Relaxed crystal structures

Sc3PbS (Pnma), relaxed in r2SCAN:
{"group": "Pnma", "cell": {"a": 7.373, "b": 9.504, "c": 6.281}, "sites": [["Pb", "4c", 0.1097, 0.25, 0.9342], ["S", "4b", 0, 0, 0.5], ["Sc", "4c", 0.4715, 0.25, 0.1305], ["Sc", "8d", 0.3144, 0.0462, 0.656]]}

Sc3ZrO (C2/m), relaxed in r2SCAN:
{"group": "C2/m", "cell": {"a": 10.728, "b": 3.245, "c": 11.071, "beta": 101.46}, "sites": [["Sc", "4i", 0.6331, 0, 0.9392], ["Sc", "4i", 0.86, 0, 0.8087], ["Sc", "4i", 0.8844, 0, 0.3141], ["Zr", "4i", 0.6276, 0, 0.4483], ["O", "4i", 0.7529, 0, 0.126]]}
